Relaxed surfaces of Mg2ZnN2 (I4/mmm)

Miller indices refer to the conventional cell with roughly a = 3.9 Å, c = 10.3 Å. A slab's termination, or an adsorbate's site, needn't be the most stable one. Unless it was free, the lattice is the bulk crystal's, which may come from another functional.

A (101) slab (8 Mg, 8 N and 4 Zn atoms), relaxed in r2SCAN:
20
Lattice="3.9222 0 0 -1.9611 5.5283 0 0 0 27.1548" pbc="T T F"
Mg 0 2.01 7.338
N 1.961 2.535 7.502
Zn 1.961 4.256 8.044
N 0 0.414 8.707
Mg 1.961 1.075 9.008
Mg 0 0.355 10.832
N 1.961 1.059 11.116
Zn 1.961 2.755 11.748
N 1.961 4.451 12.382
Mg 0 5.165 12.662
Mg 1.961 4.463 14.492
N 0 5.177 14.773
Zn 1.961 1.344 15.407
N 1.961 3.041 16.039
Mg 0 3.745 16.323
Mg 1.961 3.025 18.147
N 0 3.686 18.448
Zn 0 5.372 19.11
N 1.961 1.565 19.653
Mg 0 2.09 19.817

A (100) slab (12 Mg, 12 N and 6 Zn atoms), relaxed in r2SCAN:
30
Lattice="3.9222 0 0 0 10.3375 0 0 0 24.1254" pbc="T T F"
Zn 0 0 7.103
N 0 1.809 7.202
Mg 1.961 2.349 7.236
Mg 1.961 7.989 7.236
N 0 8.528 7.202
Mg 0 2.616 9.13
N 1.961 3.357 9.105
Zn 1.961 5.169 9.089
N 1.961 6.98 9.105
Mg 0 7.721 9.13
Zn 0 0 11.067
N 0 1.814 11.085
Mg 1.961 2.58 11.082
Mg 1.961 7.758 11.082
N 0 8.523 11.085
Mg 0 2.589 13.043
N 1.961 3.354 13.041
N 1.961 6.983 13.041
Mg 0 7.748 13.043
Zn 1.961 5.169 13.059
Zn 0 0 15.036
N 0 1.811 15.02
Mg 1.961 2.552 14.995
Mg 1.961 7.785 14.995
N 0 8.526 15.02
Mg 0 2.82 16.89
N 1.961 3.359 16.923
N 1.961 6.978 16.923
Mg 0 7.518 16.89
Zn 1.961 5.169 17.022
